Relaxed structures from a DFT study of these cases:
- MoO2Cl2 adsorbed on a full inhibitor layer of butanethiol (bound by BuSH → C4H9S* + ½ H2; 5.7 per nm²) on bare Ru(0001)
- the reaction MoO2Cl2 → MoOCl2* + O* at a full inhibitor layer of butanethiol (bound by BuSH → C4H9S* + ½ H2; 5.7 per nm²) on bare Ru(0001)
- the reaction [C4H9S]* + MoO2Cl2 → Cl* + [C4H9S]MoO2Cl* at a full inhibitor layer of butanethiol (bound by BuSH → C4H9S* + ½ H2; 5.7 per nm²) on bare Ru(0001)
- MoO2Cl2 adsorbed on a full inhibitor layer of butanethiol (bound by BuSH → C4H9S* + ½ H2; 5.7 per nm²), less one molecule per cell, on bare Ru(0001)
- the reaction MoO2Cl2 → MoO2Cl2* (between the inhibitors) at a full inhibitor layer of butanethiol (bound by BuSH → C4H9S* + ½ H2; 5.7 per nm²), less one molecule per cell, on bare Ru(0001)
- the reaction MoO2Cl2 → MoOCl2* + O* at a full inhibitor layer of butanethiol (bound by BuSH → C4H9S* + ½ H2; 5.7 per nm²), less one molecule per cell, on bare Ru(0001)
- the reaction [C4H9S]* + MoO2Cl2 → Cl* + [C4H9S]MoO2Cl* at a full inhibitor layer of butanethiol (bound by BuSH → C4H9S* + ½ H2; 5.7 per nm²), less one molecule per cell, on bare Ru(0001)

They can include metastable forms and reference structures, such as a clean host or a free molecule. Learned potentials proposed many of the starting structures, and made any amorphous part.

A slab (C32Cl2H72MoO2Ru100S8), relaxed in r2SCAN+rVV10 with the first 50 atoms held:
217
Lattice="13.485 0 0 -6.7425 11.6784 0 0 0 27.5" pbc="T T F"
Ru 0 1.557 6
Ru 2.697 1.557 6
Ru 5.394 1.557 6
Ru 8.091 1.557 6
Ru 10.788 1.557 6
Ru -1.349 3.893 6
Ru 1.348 3.893 6
Ru 4.045 3.893 6
Ru 6.742 3.893 6
Ru 9.439 3.893 6
Ru -2.697 6.229 6
Ru 0 6.229 6
Ru 2.697 6.229 6
Ru 5.394 6.229 6
Ru 8.091 6.229 6
Ru -4.046 8.564 6
Ru -1.349 8.564 6
Ru 1.348 8.564 6
Ru 4.045 8.564 6
Ru 6.742 8.564 6
Ru -5.394 10.9 6
Ru -2.697 10.9 6
Ru 0 10.9 6
Ru 2.697 10.9 6
Ru 5.394 10.9 6
Ru 1.348 0.779 8.126
Ru 4.045 0.779 8.126
Ru 6.742 0.779 8.126
Ru 9.439 0.779 8.126
Ru 12.136 0.779 8.126
Ru 0 3.114 8.126
Ru 2.697 3.114 8.126
Ru 5.394 3.114 8.126
Ru 8.091 3.114 8.126
Ru 10.788 3.114 8.126
Ru -1.349 5.45 8.126
Ru 1.348 5.45 8.126
Ru 4.045 5.45 8.126
Ru 6.742 5.45 8.126
Ru 9.439 5.45 8.126
Ru -2.697 7.786 8.126
Ru 0 7.786 8.126
Ru 2.697 7.786 8.126
Ru 5.394 7.786 8.126
Ru 8.091 7.786 8.126
Ru -4.046 10.121 8.126
Ru -1.349 10.121 8.126
Ru 1.348 10.121 8.126
Ru 4.045 10.121 8.126
Ru 6.742 10.121 8.126
Ru 5.386 1.557 10.241
Ru 8.091 1.553 10.245
Ru 10.789 1.557 10.233
Ru -1.359 3.89 10.241
Ru 6.738 3.897 10.246
Ru -2.705 6.24 10.221
Ru -0.005 6.224 10.229
Ru 5.401 6.235 10.245
Ru 8.092 6.229 10.247
Ru -4.046 8.571 10.232
Ru -1.351 8.557 10.247
Ru 4.052 8.563 10.236
Ru 0.003 10.908 10.249
Ru 2.704 10.906 10.232
Ru 0.008 1.543 10.254
Ru 2.683 1.56 10.257
Ru 1.359 3.886 10.25
Ru 4.042 3.892 10.256
Ru 9.443 3.893 10.254
Ru 2.699 6.232 10.264
Ru 1.357 8.557 10.255
Ru 6.741 8.566 10.255
Ru -5.386 10.906 10.263
Ru -2.706 10.9 10.252
Ru 5.394 10.901 10.264
Ru 12.183 0.748 12.35
Ru 1.349 0.777 12.309
Ru 4.021 0.769 12.323
Ru 6.779 0.782 12.321
Ru 9.451 0.765 12.31
Ru 0.011 3.116 12.31
Ru 5.406 3.102 12.317
Ru 10.788 3.102 12.32
Ru 8.084 3.156 12.311
Ru -1.352 5.449 12.289
Ru 4.042 5.424 12.322
Ru 9.423 5.425 12.321
Ru 1.324 5.469 12.307
Ru 6.743 5.465 12.28
Ru -2.693 7.756 12.311
Ru 0.002 7.798 12.323
Ru 2.704 7.772 12.332
Ru 5.433 7.767 12.341
Ru 8.072 7.777 12.318
Ru -1.337 10.115 12.307
Ru 1.339 10.134 12.316
Ru 4.048 10.117 12.313
Ru 6.754 10.157 12.294
Ru 2.699 3.143 12.362
Ru -4.052 10.164 12.351
S 5.359 1.509 14.035
S -0.146 4.633 14.044
S -4.047 8.538 13.998
S 4.089 8.583 14.026
S 10.76 1.539 14.054
S 0.025 9.324 14.051
S 3.563 4.295 14.303
S 8.625 4.375 14.274
H 7.242 6.279 14.932
H 6.399 4.743 15.202
H 2.218 6.121 15.189
C 7.357 5.257 15.311
H 5.57 10.616 15.298
H 8.879 1.41 15.479
H -1.936 4.158 15.483
C 2.575 5.171 15.594
C 9.935 1.221 15.687
H 3.737 1.946 15.701
C -0.937 4.541 15.693
H -1.493 6.603 15.712
H 10.077 0.149 15.843
C 4.726 1.484 15.768
H 1.725 4.527 15.817
C -4.183 8.411 15.828
C 4.278 8.985 15.818
C 0.216 9.19 15.875
H 6.403 9.21 15.931
H 4.597 0.426 16.008
H 8.276 8.085 16.011
H 1.037 8.486 16.036
H -4.403 10.537 16.017
H -3.506 7.607 16.124
H 3.356 9.512 16.085
C 5.512 9.835 16.067
H -0.275 11.25 16.072
H -0.709 8.731 16.231
H 1.432 10.921 16.19
H -0.373 3.805 16.274
H 4.305 8.031 16.348
C -0.98 5.892 16.372
H 5.66 3.266 16.485
H 0.04 6.266 16.507
C -3.892 9.717 16.537
H -2.818 9.938 16.485
C 0.45 10.553 16.497
H 10.289 3.107 16.622
H 4.335 5.898 16.589
H 6.65 1.826 16.673
C 5.624 2.205 16.749
C 7.873 5.247 16.741
H 8.897 5.636 16.741
C 3.418 5.353 16.84
C 10.431 2.048 16.852
H 11.501 1.887 17.023
H 7.943 4.212 17.1
H 3.725 4.371 17.215
H 6.864 7.068 17.283
C 5.513 10.486 17.451
H 4.698 11.215 17.5
H -2.735 5.571 17.576
H 2.435 7.107 17.591
H 6.43 11.073 17.562
C -1.674 5.792 17.728
C 7.028 6.068 17.705
H 6.036 5.618 17.793
H 8.57 1.811 17.885
C 2.648 6.087 17.933
O 1.445 2.962 18.019
H -5.441 9.45 17.983
C -4.366 9.65 17.986
C 0.339 10.554 18.021
C 9.638 1.72 18.116
H 1.678 5.597 18.071
H -1.893 7.93 18.053
H 2.292 0.122 18.217
C 5.105 2.039 18.176
H 4.054 2.345 18.214
H -1.266 4.938 18.277
H -0.655 10.192 18.313
H 9.799 0.673 18.398
H 5.114 0.976 18.434
H 2.41 10.073 18.421
H 0.401 11.591 18.366
H 1.339 8.673 18.465
H -3.902 8.797 18.49
C -1.512 7.046 18.572
H 6.152 8.753 18.606
H 4.412 9 18.604
C 5.373 9.518 18.619
C 1.414 9.732 18.715
H -0.457 7.224 18.8
C -4.081 10.924 18.76
H -3.009 11.064 18.913
H 9.822 3.677 19.028
H 5.826 3.899 19.019
H 8.653 6.658 19.012
C 7.672 6.181 19.079
H 6.969 2.565 19.163
C 5.908 2.825 19.2
H 4.36 6.612 19.166
C 9.994 2.629 19.284
C 3.388 6.122 19.262
H 7.815 5.194 19.525
H -2.044 6.96 19.522
O -0.204 1.302 19.579
H 11.044 2.516 19.557
Mo 0.932 2.562 19.594
H 3.563 5.108 19.633
H 5.448 10.053 19.568
H -4.556 10.911 19.741
H 7.06 6.77 19.766
H 1.343 9.818 19.801
H 2.817 6.658 20.024
H 9.395 2.396 20.166
H 5.55 2.634 20.212
Cl 0.066 4.406 20.627
Cl 2.71 2.064 20.935

A slab (C32Cl2H72MoO2Ru100S8), relaxed in r2SCAN+rVV10 with the first 50 atoms held:
217
Lattice="13.485 0 0 -6.7425 11.6784 0 0 0 27.5" pbc="T T F"
Ru 0 1.557 6
Ru 2.697 1.557 6
Ru 5.394 1.557 6
Ru 8.091 1.557 6
Ru 10.788 1.557 6
Ru -1.349 3.893 6
Ru 1.348 3.893 6
Ru 4.045 3.893 6
Ru 6.742 3.893 6
Ru 9.439 3.893 6
Ru -2.697 6.229 6
Ru 0 6.229 6
Ru 2.697 6.229 6
Ru 5.394 6.229 6
Ru 8.091 6.229 6
Ru -4.046 8.564 6
Ru -1.349 8.564 6
Ru 1.348 8.564 6
Ru 4.045 8.564 6
Ru 6.742 8.564 6
Ru -5.394 10.9 6
Ru -2.697 10.9 6
Ru 0 10.9 6
Ru 2.697 10.9 6
Ru 5.394 10.9 6
Ru 1.348 0.779 8.126
Ru 4.045 0.779 8.126
Ru 6.742 0.779 8.126
Ru 9.439 0.779 8.126
Ru 12.136 0.779 8.126
Ru 0 3.114 8.126
Ru 2.697 3.114 8.126
Ru 5.394 3.114 8.126
Ru 8.091 3.114 8.126
Ru 10.788 3.114 8.126
Ru -1.349 5.45 8.126
Ru 1.348 5.45 8.126
Ru 4.045 5.45 8.126
Ru 6.742 5.45 8.126
Ru 9.439 5.45 8.126
Ru -2.697 7.786 8.126
Ru 0 7.786 8.126
Ru 2.697 7.786 8.126
Ru 5.394 7.786 8.126
Ru 8.091 7.786 8.126
Ru -4.046 10.121 8.126
Ru -1.349 10.121 8.126
Ru 1.348 10.121 8.126
Ru 4.045 10.121 8.126
Ru 6.742 10.121 8.126
Ru 5.387 1.557 10.24
Ru 8.093 1.553 10.246
Ru 10.789 1.558 10.234
Ru -1.359 3.89 10.242
Ru 6.738 3.9 10.246
Ru -2.703 6.24 10.218
Ru -0.006 6.226 10.231
Ru 5.401 6.233 10.245
Ru -4.044 8.572 10.233
Ru 4.052 8.563 10.234
Ru 0.005 10.907 10.249
Ru 2.703 10.906 10.234
Ru 0.008 1.544 10.255
Ru 2.683 1.56 10.26
Ru 1.359 3.884 10.251
Ru 4.041 3.891 10.254
Ru 9.444 3.892 10.254
Ru 2.698 6.231 10.261
Ru 8.093 6.231 10.253
Ru -1.354 8.555 10.252
Ru 1.354 8.558 10.254
Ru 6.742 8.567 10.26
Ru -5.389 10.908 10.256
Ru -2.704 10.902 10.25
Ru 5.394 10.9 10.264
Ru 1.352 0.773 12.31
Ru 4.022 0.768 12.326
Ru 6.784 0.778 12.317
Ru 9.451 0.763 12.314
Ru 0.013 3.12 12.312
Ru 5.408 3.103 12.315
Ru 10.788 3.102 12.321
Ru 8.08 3.159 12.314
Ru 4.043 5.421 12.32
Ru 9.428 5.427 12.314
Ru -1.353 5.451 12.291
Ru 1.324 5.468 12.308
Ru 6.746 5.463 12.283
Ru -2.7 7.762 12.318
Ru 0.003 7.8 12.327
Ru 2.698 7.769 12.327
Ru 5.427 7.765 12.339
Ru 8.065 7.781 12.322
Ru -1.341 10.116 12.31
Ru 1.335 10.131 12.319
Ru 4.046 10.115 12.315
Ru -4.051 10.159 12.339
Ru 6.755 10.159 12.293
Ru 12.183 0.748 12.35
Ru 2.7 3.141 12.365
S 5.384 1.508 14.02
S -0.141 4.638 14.044
S -4.035 8.581 14.011
S 4.075 8.563 14.013
S 10.766 1.535 14.052
S 0.033 9.315 14.067
S 3.593 4.28 14.301
S 8.634 4.403 14.268
H 7.389 6.389 14.939
H 2.294 6.12 15.22
H 6.468 4.912 15.287
C 7.459 5.371 15.337
H 5.645 10.47 15.273
H -3.808 11.013 15.427
H 8.916 1.378 15.513
H -1.888 4.104 15.51
C 2.622 5.151 15.605
C 9.979 1.201 15.699
C -0.898 4.518 15.707
H 10.139 0.13 15.846
C 4.841 1.503 15.775
H 3.84 1.943 15.752
H 1.75 4.529 15.806
H -1.593 6.536 15.794
C -3.758 8.919 15.804
C 4.28 8.91 15.808
H -2.681 8.789 15.938
H 6.411 9.038 15.94
C 0.347 9.152 15.877
H 4.747 0.447 16.034
H 1.223 8.503 15.964
H 3.385 9.471 16.095
C 5.549 9.706 16.057
H -5.283 10.402 16.134
H -0.253 11.176 16.131
C -4.194 10.321 16.186
H 1.472 10.944 16.183
H -0.301 3.795 16.27
H 4.273 7.945 16.318
H -0.516 8.62 16.283
H 5.792 3.3 16.429
C -0.971 5.862 16.397
H 0.03 6.304 16.441
H -4.278 8.129 16.351
C 0.525 10.514 16.518
H 6.787 1.864 16.63
H 10.301 3.085 16.647
H 4.388 5.809 16.648
C 5.762 2.245 16.717
C 8.044 5.365 16.74
H 9.097 5.668 16.676
C 10.487 2.028 16.86
C 3.455 5.274 16.865
H 11.567 1.9 16.989
H 8.045 4.342 17.136
H 3.737 4.274 17.208
H 7.325 7.31 17.286
C 5.557 10.386 17.423
H 6.463 10.992 17.51
H 4.733 11.105 17.463
H -2.599 10.593 17.596
C -3.689 10.719 17.573
H 2.872 0.111 17.716
C 7.318 6.295 17.701
H 2.471 7.01 17.651
H -2.551 5.336 17.762
C -1.526 5.717 17.811
H 6.263 6.008 17.768
O 1.511 2.795 17.875
H 8.68 1.66 17.958
C 2.682 5.982 17.972
C 0.463 10.492 18.045
H 1.71 5.491 18.096
H -2.082 7.798 18.104
C 9.759 1.656 18.152
C 5.261 2.111 18.154
H 4.204 2.395 18.186
H -0.949 4.958 18.347
H 10.014 0.631 18.438
H -0.502 10.08 18.365
H 2.565 10.091 18.367
H 0.485 11.527 18.4
H 5.29 1.059 18.454
H 1.55 8.653 18.455
C -1.491 7.02 18.596
H 6.265 8.711 18.61
H -4.196 8.864 18.6
H 4.514 8.884 18.61
C 5.454 9.441 18.612
H -0.465 7.388 18.688
C 1.595 9.715 18.7
C -4.313 9.942 18.725
H -5.381 10.155 18.805
H 5.97 4.02 18.881
H 9.002 6.573 19.037
H 7.105 2.696 19.146
C 6.045 2.962 19.14
H 9.768 3.624 19.064
C 7.946 6.294 19.088
H 4.398 6.469 19.216
O -0.228 1.124 19.347
C 10.079 2.603 19.299
C 3.42 5.988 19.303
Mo 1.01 2.283 19.423
H 11.15 2.617 19.506
H 7.891 5.303 19.542
H 5.509 9.999 19.549
H -1.885 6.89 19.605
H 3.582 4.966 19.658
H -3.854 10.218 19.676
H 7.449 6.997 19.759
H 1.562 9.802 19.787
H 2.853 6.517 20.072
H 9.57 2.3 20.216
H 5.663 2.84 20.155
Cl 2.785 1.494 20.628
Cl 0.33 4.079 20.663

A slab (C32H72Ru100S8), relaxed in r2SCAN+rVV10 with the first 50 atoms held:
212
Lattice="13.485 0 0 -6.7425 11.6784 0 0 0 27.5" pbc="T T F"
Ru 0 1.557 6
Ru 2.697 1.557 6
Ru 5.394 1.557 6
Ru 8.091 1.557 6
Ru 10.788 1.557 6
Ru -1.349 3.893 6
Ru 1.348 3.893 6
Ru 4.045 3.893 6
Ru 6.742 3.893 6
Ru 9.439 3.893 6
Ru -2.697 6.229 6
Ru 0 6.229 6
Ru 2.697 6.229 6
Ru 5.394 6.229 6
Ru 8.091 6.229 6
Ru -4.046 8.564 6
Ru -1.349 8.564 6
Ru 1.348 8.564 6
Ru 4.045 8.564 6
Ru 6.742 8.564 6
Ru -5.394 10.9 6
Ru -2.697 10.9 6
Ru 0 10.9 6
Ru 2.697 10.9 6
Ru 5.394 10.9 6
Ru 1.348 0.779 8.126
Ru 4.045 0.779 8.126
Ru 6.742 0.779 8.126
Ru 9.439 0.779 8.126
Ru 12.136 0.779 8.126
Ru 0 3.114 8.126
Ru 2.697 3.114 8.126
Ru 5.394 3.114 8.126
Ru 8.091 3.114 8.126
Ru 10.788 3.114 8.126
Ru -1.349 5.45 8.126
Ru 1.348 5.45 8.126
Ru 4.045 5.45 8.126
Ru 6.742 5.45 8.126
Ru 9.439 5.45 8.126
Ru -2.697 7.786 8.126
Ru 0 7.786 8.126
Ru 2.697 7.786 8.126
Ru 5.394 7.786 8.126
Ru 8.091 7.786 8.126
Ru -4.046 10.121 8.126
Ru -1.349 10.121 8.126
Ru 1.348 10.121 8.126
Ru 4.045 10.121 8.126
Ru 6.742 10.121 8.126
Ru 5.387 1.557 10.238
Ru 8.092 1.553 10.248
Ru 10.789 1.558 10.232
Ru -1.359 3.89 10.242
Ru 6.738 3.9 10.246
Ru -2.703 6.239 10.221
Ru -0.006 6.225 10.232
Ru 5.402 6.235 10.247
Ru -4.043 8.572 10.233
Ru 4.053 8.562 10.234
Ru 2.702 10.904 10.233
Ru 0.009 1.543 10.256
Ru 2.683 1.56 10.262
Ru 1.359 3.884 10.252
Ru 4.043 3.89 10.255
Ru 9.443 3.893 10.254
Ru 2.698 6.23 10.262
Ru 8.094 6.231 10.255
Ru -1.354 8.554 10.253
Ru 1.354 8.559 10.254
Ru 6.742 8.566 10.261
Ru -5.388 10.909 10.254
Ru -2.705 10.902 10.25
Ru 0.005 10.907 10.25
Ru 5.395 10.9 10.263
Ru 12.186 0.746 12.348
Ru 1.352 0.771 12.311
Ru 4.025 0.769 12.324
Ru 6.783 0.779 12.318
Ru 9.455 0.764 12.309
Ru 0.014 3.117 12.312
Ru 5.41 3.101 12.315
Ru 10.789 3.101 12.32
Ru 8.081 3.158 12.315
Ru 4.045 5.422 12.319
Ru 9.429 5.424 12.317
Ru -1.355 5.45 12.293
Ru 1.327 5.469 12.305
Ru 6.744 5.464 12.282
Ru -2.697 7.76 12.316
Ru 0.006 7.799 12.325
Ru 2.695 7.768 12.326
Ru 5.43 7.765 12.342
Ru 8.063 7.78 12.325
Ru -1.344 10.115 12.31
Ru 1.339 10.132 12.318
Ru 4.047 10.119 12.313
Ru -4.051 10.16 12.34
Ru 6.757 10.159 12.29
Ru 2.701 3.142 12.366
S 5.375 1.512 14.029
S -0.154 4.627 14.049
S -4.026 8.58 14.011
S 4.058 8.57 14.009
S 10.762 1.538 14.059
S 0.024 9.317 14.063
S 3.589 4.303 14.312
S 8.653 4.387 14.277
H 7.41 6.365 14.971
H 2.325 6.188 15.204
H 6.476 4.887 15.277
H 8.814 1.414 15.411
C 7.469 5.34 15.351
H 5.539 10.511 15.397
H -1.891 3.995 15.507
H -4.037 11.025 15.46
C 9.859 1.187 15.643
C 2.617 5.21 15.595
H 3.751 1.951 15.685
C -0.917 4.443 15.707
H 9.967 0.107 15.771
C 4.737 1.484 15.756
H 1.716 4.625 15.777
C -3.733 8.947 15.798
C 4.146 8.94 15.812
H -1.72 6.413 15.864
H -2.644 8.966 15.894
C 0.273 9.126 15.883
H 4.605 0.427 15.993
H 1.168 8.508 15.993
H 6.265 9.043 16.034
H 3.242 9.517 16.031
C 5.406 9.715 16.142
H -5.432 10.222 16.132
H -0.583 8.555 16.248
C -4.342 10.277 16.201
H 1.309 10.963 16.247
H -0.423 11.114 16.164
H -0.298 3.727 16.256
H 4.092 7.981 16.331
C -1.033 5.768 16.427
H -0.058 6.27 16.429
H -4.124 8.093 16.359
H 5.705 3.249 16.466
H 10.238 3.035 16.64
C 0.377 10.481 16.555
H 6.646 1.783 16.699
C 5.63 2.194 16.749
H 9.094 5.569 16.724
H 4.375 5.839 16.663
C 10.353 1.966 16.842
C 8.028 5.307 16.765
C 3.437 5.309 16.868
H 11.421 1.779 17.005
H 3.723 4.304 17.195
H 7.982 4.283 17.157
H 7.396 7.28 17.32
C 5.368 10.325 17.544
C -3.918 10.713 17.603
H -2.823 10.756 17.646
H 4.54 11.04 17.591
C 7.323 6.261 17.72
H 2.474 7.043 17.685
H 6.279 10.914 17.693
H 2.478 0.061 17.767
H 6.253 6.028 17.751
H 8.497 1.808 17.899
H -2.505 5.118 17.856
C -1.518 5.59 17.863
C 2.673 6.009 17.987
C 9.558 1.622 18.099
H 1.689 5.536 18.102
H -2.227 7.623 18.106
C 0.286 10.431 18.08
C 5.089 2.073 18.173
H 4.035 2.374 18.184
H 9.641 0.551 18.313
H -0.855 4.892 18.387
H -0.68 10.002 18.373
H 2.387 10.03 18.418
H 5.1 1.022 18.479
H 1.375 8.592 18.481
H 0.293 11.459 18.455
C -1.576 6.909 18.62
H 6.028 8.57 18.638
H -4.066 8.792 18.619
H 4.28 8.752 18.579
H -0.584 7.363 18.687
C 5.219 9.303 18.663
C 1.414 9.651 18.74
H -5.521 9.775 18.725
C -4.43 9.816 18.723
H 5.831 3.974 18.892
H 9.876 3.497 19.137
C 7.91 6.209 19.124
H 8.979 6.436 19.106
H 6.924 2.626 19.197
C 5.871 2.918 19.169
H 4.409 6.418 19.228
C 10.003 2.426 19.312
C 3.409 5.986 19.32
H 11.06 2.25 19.531
H 7.792 5.214 19.559
H -1.956 6.781 19.635
H 5.228 9.782 19.645
H 3.528 4.961 19.68
H -4.107 10.179 19.701
H 7.43 6.927 19.794
H 1.37 9.725 19.828
H 2.873 6.551 20.086
H 9.428 2.163 20.203
H 5.472 2.822 20.181

A slab (C32Cl2H72MoO2Ru100S8, net moment 0.6 μB), relaxed in r2SCAN+rVV10 with the first 50 atoms held:
217
Lattice="13.485 0 0 -6.7425 11.6784 0 0 0 27.5" pbc="T T F"
Ru 0 1.557 6
Ru 2.697 1.557 6
Ru 5.394 1.557 6
Ru 8.091 1.557 6
Ru 10.788 1.557 6
Ru -1.349 3.893 6
Ru 1.348 3.893 6
Ru 4.045 3.893 6
Ru 6.742 3.893 6
Ru 9.439 3.893 6
Ru -2.697 6.229 6
Ru 0 6.229 6
Ru 2.697 6.229 6
Ru 5.394 6.229 6
Ru 8.091 6.229 6
Ru -4.046 8.564 6
Ru -1.349 8.564 6
Ru 1.348 8.564 6
Ru 4.045 8.564 6
Ru 6.742 8.564 6
Ru -5.394 10.9 6
Ru -2.697 10.9 6
Ru 0 10.9 6
Ru 2.697 10.9 6
Ru 5.394 10.9 6
Ru 1.348 0.779 8.126
Ru 4.045 0.779 8.126
Ru 6.742 0.779 8.126
Ru 9.439 0.779 8.126
Ru 12.136 0.779 8.126
Ru 0 3.114 8.126
Ru 2.697 3.114 8.126
Ru 5.394 3.114 8.126
Ru 8.091 3.114 8.126
Ru 10.788 3.114 8.126
Ru -1.349 5.45 8.126
Ru 1.348 5.45 8.126
Ru 4.045 5.45 8.126
Ru 6.742 5.45 8.126
Ru 9.439 5.45 8.126
Ru -2.697 7.786 8.126
Ru 0 7.786 8.126
Ru 2.697 7.786 8.126
Ru 5.394 7.786 8.126
Ru 8.091 7.786 8.126
Ru -4.046 10.121 8.126
Ru -1.349 10.121 8.126
Ru 1.348 10.121 8.126
Ru 4.045 10.121 8.126
Ru 6.742 10.121 8.126
Ru 5.387 1.557 10.241
Ru 8.093 1.552 10.245
Ru 10.788 1.558 10.235
Ru -1.359 3.89 10.242
Ru 6.738 3.899 10.247
Ru -2.703 6.239 10.218
Ru -0.005 6.225 10.233
Ru 5.403 6.234 10.244
Ru -4.044 8.572 10.233
Ru 4.052 8.563 10.234
Ru -2.705 10.902 10.249
Ru 0.005 10.907 10.249
Ru 2.703 10.906 10.232
Ru 0.008 1.545 10.256
Ru 2.683 1.56 10.259
Ru 1.359 3.885 10.252
Ru 4.042 3.89 10.254
Ru 9.444 3.892 10.255
Ru 2.699 6.232 10.26
Ru 8.094 6.231 10.255
Ru -1.354 8.554 10.253
Ru 1.353 8.557 10.254
Ru 6.742 8.567 10.261
Ru -5.389 10.909 10.255
Ru 5.394 10.9 10.264
Ru 1.351 0.773 12.309
Ru 4.02 0.766 12.325
Ru 6.783 0.779 12.318
Ru 9.449 0.761 12.313
Ru 0.013 3.118 12.313
Ru 5.407 3.1 12.318
Ru 10.789 3.102 12.322
Ru 8.08 3.157 12.313
Ru 4.043 5.423 12.316
Ru 9.43 5.425 12.316
Ru -1.355 5.45 12.294
Ru 1.325 5.468 12.311
Ru 6.746 5.462 12.284
Ru -2.7 7.761 12.317
Ru 0.004 7.799 12.327
Ru 2.697 7.769 12.325
Ru 5.429 7.764 12.339
Ru 8.063 7.78 12.324
Ru -1.342 10.115 12.31
Ru 1.335 10.13 12.317
Ru 4.046 10.117 12.314
Ru -4.05 10.159 12.339
Ru 6.755 10.158 12.293
Ru 12.183 0.747 12.352
Ru 2.7 3.141 12.365
S 5.378 1.503 14.023
S -0.126 4.647 14.042
S -4.033 8.581 14.01
S 4.072 8.564 14.01
S 10.763 1.531 14.05
S 0.029 9.321 14.065
S 3.6 4.284 14.295
S 8.627 4.399 14.265
H 7.395 6.386 14.954
H 2.314 6.132 15.217
H 6.47 4.91 15.298
C 7.463 5.367 15.347
H 5.637 10.47 15.307
H -3.852 11.019 15.446
H 8.932 1.363 15.53
H -1.827 4.138 15.567
C 2.647 5.167 15.606
C 9.998 1.208 15.71
C -0.836 4.561 15.73
C 4.825 1.5 15.777
H 3.83 1.953 15.752
H 1.782 4.541 15.823
H -1.5 6.593 15.771
C -3.733 8.923 15.797
C 4.25 8.916 15.805
H 10.179 0.144 15.876
H -2.647 8.838 15.899
C 0.334 9.184 15.878
H 4.717 0.445 16.033
H 1.202 8.526 15.975
H 6.379 9.019 15.964
H 3.356 9.488 16.072
C 5.523 9.695 16.077
H -5.306 10.35 16.148
H 1.467 10.977 16.149
H -0.26 11.21 16.126
C -4.214 10.306 16.195
H -0.222 3.85 16.291
H 4.22 7.952 16.317
H -0.535 8.666 16.289
H 5.802 3.283 16.428
C -0.902 5.917 16.396
H -4.203 8.109 16.354
H 0.105 6.343 16.457
C 0.524 10.551 16.503
H 6.773 1.832 16.637
H 10.304 3.12 16.6
H 4.429 5.832 16.618
C 5.754 2.229 16.72
C 8.053 5.349 16.748
H 9.113 5.628 16.682
C 10.502 2.072 16.845
C 3.502 5.295 16.852
H 11.583 1.958 16.975
H 8.032 4.326 17.145
H 3.791 4.296 17.191
H 7.389 7.313 17.302
C 5.517 10.351 17.457
H 4.699 11.077 17.499
H -2.631 10.598 17.619
C -3.724 10.701 17.589
H 6.425 10.949 17.569
H 2.816 0.089 17.737
H -2.521 5.43 17.725
C 7.351 6.296 17.711
H 2.534 7.032 17.664
O 1.651 2.798 17.786
C -1.492 5.796 17.798
H 6.288 6.04 17.771
H 8.701 1.721 17.96
C 2.747 6.001 17.973
C 0.489 10.535 18.032
H 1.776 5.512 18.11
H -2.028 7.888 18.067
C 9.781 1.738 18.151
C 5.245 2.109 18.155
H 4.189 2.396 18.182
H 2.599 10.173 18.346
H -0.939 5.034 18.356
H 1.616 8.71 18.401
H -0.468 10.119 18.368
H 0.511 11.571 18.382
H 10.053 0.729 18.477
H 5.271 1.059 18.466
C -1.458 7.104 18.574
H 6.213 8.669 18.639
H -4.193 8.826 18.598
H 4.459 8.807 18.576
C 5.387 9.382 18.623
H -0.43 7.459 18.691
C 1.637 9.768 18.668
C -4.342 9.901 18.727
H -5.416 10.085 18.793
H 5.962 4.021 18.864
H 9.789 3.745 18.968
H 7.091 2.695 19.148
C 6.031 2.965 19.136
C 7.971 6.269 19.101
H 9.038 6.507 19.058
O -0.26 1.215 19.192
H 4.49 6.454 19.191
Mo 1.047 2.3 19.308
C 10.096 2.736 19.256
C 3.504 5.994 19.293
H 11.165 2.754 19.469
H 3.649 4.97 19.647
H 7.874 5.28 19.553
H -1.878 6.983 19.574
H 5.393 9.923 19.571
H -3.905 10.183 19.685
H 7.498 6.99 19.771
H 1.601 9.83 19.757
H 5.644 2.856 20.15
H 2.96 6.536 20.069
H 9.577 2.483 20.182
Cl 2.732 1.44 20.611
Cl 0.457 4.134 20.56
